Relaxed surfaces of P2O5 (Pnma)

Miller indices refer to the conventional cell with roughly a = 9.1 Å, b = 4.9 Å, c = 7.1 Å. A slab's termination, or an adsorbate's site, needn't be the most stable one. Unless it was free, the lattice is the bulk crystal's, which may come from another functional.

A (100) slab (40 O and 16 P atoms), relaxed in r2SCAN+rVV10:
56
Lattice="4.8993 0 0 0 7.107 0 0 0 32.8531" pbc="T T F"
O 3.675 0.48 6.896
P 3.675 1.111 8.186
O 0 2.079 8.473
O 2.45 2.079 8.473
O 3.675 4.817 8.598
O 3.675 0.166 9.47
P 1.225 2.136 9.467
P 3.675 5.712 9.729
O 1.225 3.674 9.822
O 1.225 1.17 10.541
O 0.011 5.624 10.713
O 2.438 5.624 10.713
P 1.225 4.678 11.032
O 3.675 2.943 11.372
O 1.225 4.159 12.392
P 3.675 2.427 12.733
O 2.457 1.483 13.052
O 4.892 1.483 13.052
O 3.675 5.937 13.179
O 3.675 3.441 13.936
P 1.225 1.434 14.038
P 3.675 4.986 14.265
O 1.225 6.996 14.369
O 1.225 2.384 15.124
O 0.009 5.036 15.249
O 2.441 5.036 15.249
P 1.225 5.98 15.569
O 3.675 0.614 15.921
O 1.225 6.493 16.932
P 3.675 1.127 17.284
O 2.458 2.071 17.604
O 4.891 2.071 17.604
O 3.675 4.723 17.729
O 3.675 0.111 18.484
P 1.225 2.121 18.588
P 3.675 5.673 18.815
O 1.225 3.666 18.917
O 1.225 1.17 19.674
O 0.008 5.624 19.801
O 2.442 5.624 19.801
P 1.225 4.68 20.12
O 3.675 2.948 20.462
O 1.225 4.164 21.481
P 3.675 2.429 21.822
O 2.461 1.483 22.14
O 4.888 1.483 22.14
O 3.675 5.937 22.312
O 3.675 3.433 23.031
P 1.225 1.395 23.124
P 3.675 4.971 23.387
O 1.225 6.941 23.383
O 1.225 2.29 24.255
O 0 5.028 24.38
O 2.449 5.028 24.38
P 1.225 5.996 24.667
O 1.225 6.627 25.958
